Monoclinic PbTiAlSnO6 from first principles

This crystal was built from PbTi2SnO6 (Amm2; itself a constructed crystal) by replacing 50% of the Ti by Al in an ordered pattern.

How was it computed?
Structure relaxed by r2SCAN in our DFT code. Also run on that structure: the hybrid HSE06 (VASP). Relaxed separately: PBEsol (ABINIT).

Computing times, on virtual CPUs of a shared AMD EPYC server
Method | k-points | One run
r2SCAN (our DFT code) | 9×6×6 | 2 min on 1 CPU
r2SCAN (VASP) | 9×6×6 | not given
PBEsol (ABINIT) | 9×6×6 | not given
LAK (VASP) | 9×6×6 | not given
OFR2 (VASP) | 9×6×6 | not given
HSE06 (VASP) | 10×6×6 | not given
One run is the wall time to compute the 10-atom cell from scratch, at fixed geometry with those k-points, plus any analysis of its bands, orbitals and charges, which differs between methods. HSE06 (VASP) takes its exact exchange from every second k-point along each axis.

A machine-learned potential finds that this structure, once disturbed, distorts and gains at least 39 meV per atom. HSE06 tends to make a metal's bands too wide and its moments too large, so a GGA is often nearer to measurement. The density of states is a broadened average over interpolated bands, and can be 20% or more from the value at the Fermi level itself.

Where are the atoms?
data_PbTiAlSnO6
_symmetry_space_group_name_H-M 'Pm'
_symmetry_Int_Tables_number 6
_cell_length_a 5.698
_cell_length_b 3.693
_cell_length_c 6.056
_cell_angle_alpha 90
_cell_angle_beta 101.86
_cell_angle_gamma 90
loop_
_atom_site_label
_atom_site_fract_x
_atom_site_fract_y
_atom_site_fract_z
O1 0.6868 0.5 0.3268
O2 0.1492 0.5 0.8366
O3 0.9044 0 0.5822
O4 0.4203 0 0.0945
O5 0.2344 0.5 0.3921
O6 0.6441 0.5 0.8202
Al1 0.9848 0.5 0.5339
Ti1 0.4612 0.5 0.0166
Sn1 0.5065 0 0.4562
Pb1 0.9619 0 0.9876

What does the calculation predict?
Method | Formation energy (eV/atom) | Volume per atom (Å³) | Density of states within 0.4 eV of E_F (states/eV per atom)
r2SCAN | −2.309 | 12.47 | 0.20
HSE06 | n/a | n/a | 0.15
PBEsol | −2.184 | 12.18 | 0.21

It has no band gap in r2SCAN, and the states at the Fermi level are mainly O p and Sn s. It has none in HSE06 either. Local-orbital BLYP in the program SIESTA disagrees on the volume per atom, giving 14.04 Å³.

What is known of its stability?
At 0 K, the machine-learned potential SevenNet-l3i5 finds it unstable against strain.